Crystal record: Ge2CO2 (I-4m2)

The formula and the starting structure were drawn at random, so another structure may well be more stable.

The geometry is from PBE+D3(BJ) (VASP, 520 eV cutoff) under symmetry constraints. Single-point runs followed with G0W0@PBE (VASP). Values from the machine-learned potential SevenNet-l3i5+D3(BJ) follow a separate relaxation.

Computing times, on virtual CPUs of a shared server
Method | k-points | One run
PBE+D3(BJ) (VASP) | 8×8×8 | not given
r2SCAN+D3(BJ) (GPAW) | 8×8×8 | 3.2 min on 8 CPUs
PBE0@PBE (GPAW) | 5×5×5 | 6.9 min on 2 CPUs
G0W0@PBE (VASP) | 4×4×4 | not given
SevenNet-l3i5+D3(BJ) | n/a | under 1 s on 1 CPU
One run is the wall time to compute the 5-atom cell from scratch, at fixed geometry with those k-points, plus any analysis of its bands, orbitals and charges, which differs between methods.

The G0W0@PBE gap is rough, as its k-mesh is coarse. The formation energy's elemental references include diamond-cubic C.

The crystal is tetragonal (I-4m2). Its primitive cell in fractional coordinates:
a, b, c = 3.131, 3.131, 6.587 Å; α, β, γ = 103.75°, 76.25°, 90°
C 0.5 0.5 0
O 0.8323 0.1677 0.3354
O 0.1677 0.8323 0.6646
Ge 0.9075 0.5925 0.1849
Ge 0.5925 0.9075 0.8151

Ge has 2 C at 1.94 and 2 O at 1.82 Å.

Property | Method and value
Band gap (eV) | PBE+D3(BJ) gives 1.43, G0W0@PBE gives 2.83
Formation energy (eV/atom) | PBE+D3(BJ) gives −0.708, SevenNet-l3i5+D3(BJ) gives −0.698
Volume per atom (Å³) | PBE+D3(BJ) gives 12.16, SevenNet-l3i5+D3(BJ) gives 13.34
Mean static permittivity | PBE+D3(BJ) gives 9.1
Bulk modulus (GPa) | PBE+D3(BJ) gives 65, SevenNet-l3i5+D3(BJ) gives 38
Harmonic-mean electron mass (m_e) | PBE+D3(BJ) gives 0.277

In PBE+D3(BJ) the gap is direct; the valence edge is mainly O p and C p; the conduction edge is mainly Ge s, Ge p and O s. LDA in the program GPAW disagrees on the bulk modulus, giving 88 GPa.

At 0 K, PBE+D3(BJ) finds no imaginary vibration at the zone centre.